Relaxed surfaces of Nd3Pt4Zn4 (Immm)

Miller indices refer to the conventional cell with roughly a = 4.1 Å, b = 7.5 Å, c = 14.4 Å. A slab's termination, or an adsorbate's site, needn't be the most stable one. Unless it was free, the lattice is the bulk crystal's, which may come from another functional.

A (011) slab (6 Nd, 8 Pt and 8 Zn atoms), relaxed in RPBE:
22
Lattice="4.1594 0 0 2.0797 8.2012 0 0 0 27.2599" pbc="T T F"
Nd 4.16 0.264 7.901
Zn 2.079 4.996 7.92
Pt 2.08 2.437 8.33
Pt 4.16 6.452 8.71
Zn 2.08 0.588 10.178
Nd 4.159 3.509 10.267
Zn 2.08 6.458 10.397
Pt 4.16 0.697 11.745
Pt 2.08 4.573 12.259
Zn 2.08 1.948 12.762
Nd 4.159 6.87 12.798
Zn 4.159 0.354 14.497
Nd 4.16 3.633 14.462
Pt 2.079 5.93 15.001
Pt 2.079 1.606 15.515
Zn 2.08 4.045 16.863
Nd 4.159 6.994 16.992
Zn 4.159 1.715 17.082
Pt 4.159 4.052 18.55
Pt 2.079 8.066 18.93
Zn 2.08 5.508 19.34
Nd 2.08 2.038 19.359

A (011) slab with H added as an adsorbate (1 H, 12 Nd, 16 Pt and 16 Zn atoms), relaxed in RPBE with the first 30 atoms held:
45
Lattice="8.3189 0 0 2.0797 8.2012 0 0 0 27.2599" pbc="T T F"
Nd 4.16 0.264 6.651
Nd 8.319 0.264 6.651
Zn 2.079 4.996 6.67
Zn 6.239 4.996 6.67
Pt 2.08 2.437 7.08
Pt 6.24 2.437 7.08
Pt 4.16 6.452 7.46
Pt 8.319 6.452 7.46
Zn 2.08 0.588 8.928
Zn 6.239 0.588 8.928
Nd 4.159 3.509 9.017
Nd 8.319 3.509 9.017
Zn 2.08 6.458 9.147
Zn 6.239 6.458 9.147
Pt 4.16 0.697 10.495
Pt 8.319 0.697 10.495
Pt 2.08 4.573 11.009
Pt 6.239 4.573 11.009
Zn 2.08 1.948 11.512
Zn 6.24 1.948 11.512
Nd 4.159 6.87 11.548
Nd 8.319 6.87 11.548
Zn 4.159 0.354 13.247
Zn 8.318 0.354 13.247
Nd 4.16 3.633 13.212
Nd 8.319 3.633 13.212
Pt 2.079 5.93 13.751
Pt 6.239 5.93 13.751
Pt 2.079 1.606 14.265
Pt 6.239 1.606 14.265
Zn 6.261 4.042 15.601
Zn 2.059 4.052 15.6
Zn 4.156 1.66 15.842
Nd 4.209 7.033 15.772
Nd 8.267 7.022 15.777
Zn 8.319 1.76 15.854
Pt 4.155 4.104 17.215
Pt 8.329 4.124 17.288
Pt 2.08 8.131 17.694
Pt 6.245 8.139 17.845
Zn 6.23 5.576 18.022
Zn 2.099 5.561 18.068
Nd 2.121 2.091 18.162
Nd 6.198 2.109 18.156
H 4.169 1.043 19.256

A (011) slab with H added as an adsorbate (1 H, 12 Nd, 16 Pt and 16 Zn atoms), relaxed in RPBE with the first 30 atoms held:
45
Lattice="8.3189 0 0 2.0797 8.2012 0 0 0 27.2599" pbc="T T F"
Nd 4.16 0.264 6.651
Nd 8.319 0.264 6.651
Zn 2.079 4.996 6.67
Zn 6.239 4.996 6.67
Pt 2.08 2.437 7.08
Pt 6.24 2.437 7.08
Pt 4.16 6.452 7.46
Pt 8.319 6.452 7.46
Zn 2.08 0.588 8.928
Zn 6.239 0.588 8.928
Nd 4.159 3.509 9.017
Nd 8.319 3.509 9.017
Zn 2.08 6.458 9.147
Zn 6.239 6.458 9.147
Pt 4.16 0.697 10.495
Pt 8.319 0.697 10.495
Pt 2.08 4.573 11.009
Pt 6.239 4.573 11.009
Zn 2.08 1.948 11.512
Zn 6.24 1.948 11.512
Nd 4.159 6.87 11.548
Nd 8.319 6.87 11.548
Zn 4.159 0.354 13.247
Zn 8.318 0.354 13.247
Nd 4.16 3.633 13.212
Nd 8.319 3.633 13.212
Pt 2.079 5.93 13.751
Pt 6.239 5.93 13.751
Pt 2.079 1.606 14.265
Pt 6.239 1.606 14.265
Zn 2.137 4.051 15.629
Zn 6.183 4.054 15.632
Nd 8.323 6.976 15.712
Zn 8.319 1.647 15.818
Zn 4.156 1.699 15.829
Nd 4.152 6.895 15.765
Pt 8.321 3.968 17.244
Pt 4.158 4.038 17.439
Pt 6.255 8.012 17.65
Pt 2.07 8.002 17.684
Nd 2.078 1.95 18.107
Nd 6.24 1.956 18.117
Zn 1.992 5.458 18.093
Zn 6.33 5.476 18.073
H 4.159 3.269 18.981

A (011) slab with CH3 added as an adsorbate (1 C, 3 H, 12 Nd, 16 Pt and 16 Zn atoms), relaxed in RPBE with the first 30 atoms held:
48
Lattice="8.3189 0 0 2.0797 8.2012 0 0 0 27.2599" pbc="T T F"
Nd 4.16 0.264 6.651
Nd 8.319 0.264 6.651
Zn 2.079 4.996 6.67
Zn 6.239 4.996 6.67
Pt 2.08 2.437 7.08
Pt 6.24 2.437 7.08
Pt 4.16 6.452 7.46
Pt 8.319 6.452 7.46
Zn 2.08 0.588 8.928
Zn 6.239 0.588 8.928
Nd 4.159 3.509 9.017
Nd 8.319 3.509 9.017
Zn 2.08 6.458 9.147
Zn 6.239 6.458 9.147
Pt 4.16 0.697 10.495
Pt 8.319 0.697 10.495
Pt 2.08 4.573 11.009
Pt 6.239 4.573 11.009
Zn 2.08 1.948 11.512
Zn 6.24 1.948 11.512
Nd 4.159 6.87 11.548
Nd 8.319 6.87 11.548
Zn 4.159 0.354 13.247
Zn 8.318 0.354 13.247
Nd 4.16 3.633 13.212
Nd 8.319 3.633 13.212
Pt 2.079 5.93 13.751
Pt 6.239 5.93 13.751
Pt 2.079 1.606 14.265
Pt 6.239 1.606 14.265
Zn 2.01 4.016 15.612
Zn 6.309 4.01 15.614
Nd 4.137 7.046 15.734
Nd 8.34 6.99 15.745
Zn 4.156 1.7 15.822
Zn 8.318 1.76 15.914
Pt 4.155 4.105 17.128
Pt 8.335 4.017 17.369
Pt 6.25 7.985 17.583
Pt 2.073 8.119 17.715
Zn 2.089 5.542 18.032
Zn 6.247 5.464 18.042
Nd 2.287 2.069 18.31
Nd 6.032 2.052 18.295
C 4.087 2.037 20.313
H 3.516 1.183 20.736
H 3.603 2.969 20.675
H 5.03 2.004 20.901

A (011) slab with CH3 added as an adsorbate (1 C, 3 H, 12 Nd, 16 Pt and 16 Zn atoms), relaxed in RPBE with the first 30 atoms held:
48
Lattice="8.3189 0 0 2.0797 8.2012 0 0 0 27.2599" pbc="T T F"
Nd 4.16 0.264 6.651
Nd 8.319 0.264 6.651
Zn 2.079 4.996 6.67
Zn 6.239 4.996 6.67
Pt 2.08 2.437 7.08
Pt 6.24 2.437 7.08
Pt 4.16 6.452 7.46
Pt 8.319 6.452 7.46
Zn 2.08 0.588 8.928
Zn 6.239 0.588 8.928
Nd 4.159 3.509 9.017
Nd 8.319 3.509 9.017
Zn 2.08 6.458 9.147
Zn 6.239 6.458 9.147
Pt 4.16 0.697 10.495
Pt 8.319 0.697 10.495
Pt 2.08 4.573 11.009
Pt 6.239 4.573 11.009
Zn 2.08 1.948 11.512
Zn 6.24 1.948 11.512
Nd 4.159 6.87 11.548
Nd 8.319 6.87 11.548
Zn 4.159 0.354 13.247
Zn 8.318 0.354 13.247
Nd 4.16 3.633 13.212
Nd 8.319 3.633 13.212
Pt 2.079 5.93 13.751
Pt 6.239 5.93 13.751
Pt 2.079 1.606 14.265
Pt 6.239 1.606 14.265
Zn 2.084 4.004 15.625
Zn 6.234 4.04 15.601
Nd 8.316 7.011 15.732
Nd 4.159 7.012 15.753
Zn 4.123 1.745 15.869
Zn 8.348 1.736 15.864
Pt 4.171 4.072 17.272
Pt 8.311 4.064 17.257
Pt 6.276 8.067 17.658
Pt 10.359 8.061 17.654
Zn 2.081 5.505 18.042
Nd 6.238 2.064 18.138
Zn 6.248 5.516 18.072
Nd 2.067 2.035 18.415
C 1.975 2.068 20.885
H 1.506 1.152 21.29
H 2.981 2.136 21.341
H 1.398 2.929 21.268

A (011) slab with CH3 added as an adsorbate (1 C, 3 H, 12 Nd, 16 Pt and 16 Zn atoms), relaxed in RPBE with the first 30 atoms held:
48
Lattice="8.3189 0 0 2.0797 8.2012 0 0 0 27.2599" pbc="T T F"
Nd 4.16 0.264 6.651
Nd 8.319 0.264 6.651
Zn 2.079 4.996 6.67
Zn 6.239 4.996 6.67
Pt 2.08 2.437 7.08
Pt 6.24 2.437 7.08
Pt 4.16 6.452 7.46
Pt 8.319 6.452 7.46
Zn 2.08 0.588 8.928
Zn 6.239 0.588 8.928
Nd 4.159 3.509 9.017
Nd 8.319 3.509 9.017
Zn 2.08 6.458 9.147
Zn 6.239 6.458 9.147
Pt 4.16 0.697 10.495
Pt 8.319 0.697 10.495
Pt 2.08 4.573 11.009
Pt 6.239 4.573 11.009
Zn 2.08 1.948 11.512
Zn 6.24 1.948 11.512
Nd 4.159 6.87 11.548
Nd 8.319 6.87 11.548
Zn 4.159 0.354 13.247
Zn 8.318 0.354 13.247
Nd 4.16 3.633 13.212
Nd 8.319 3.633 13.212
Pt 2.079 5.93 13.751
Pt 6.239 5.93 13.751
Pt 2.079 1.606 14.265
Pt 6.239 1.606 14.265
Zn 2.059 4.049 15.598
Zn 6.261 4.041 15.598
Zn 4.157 1.64 15.844
Nd 4.213 7.046 15.765
Nd 8.262 7.029 15.781
Zn 8.318 1.763 15.853
Pt 4.156 4.097 17.21
Pt 8.328 4.121 17.287
Pt 2.081 8.135 17.696
Pt 6.245 8.16 17.888
Zn 6.226 5.579 18.002
Zn 2.104 5.561 18.057
Nd 2.124 2.087 18.161
Nd 6.193 2.104 18.155
C 4.178 0.969 19.964
H 4.162 2.077 20.134
H 3.32 0.567 20.531
H 5.058 0.594 20.516
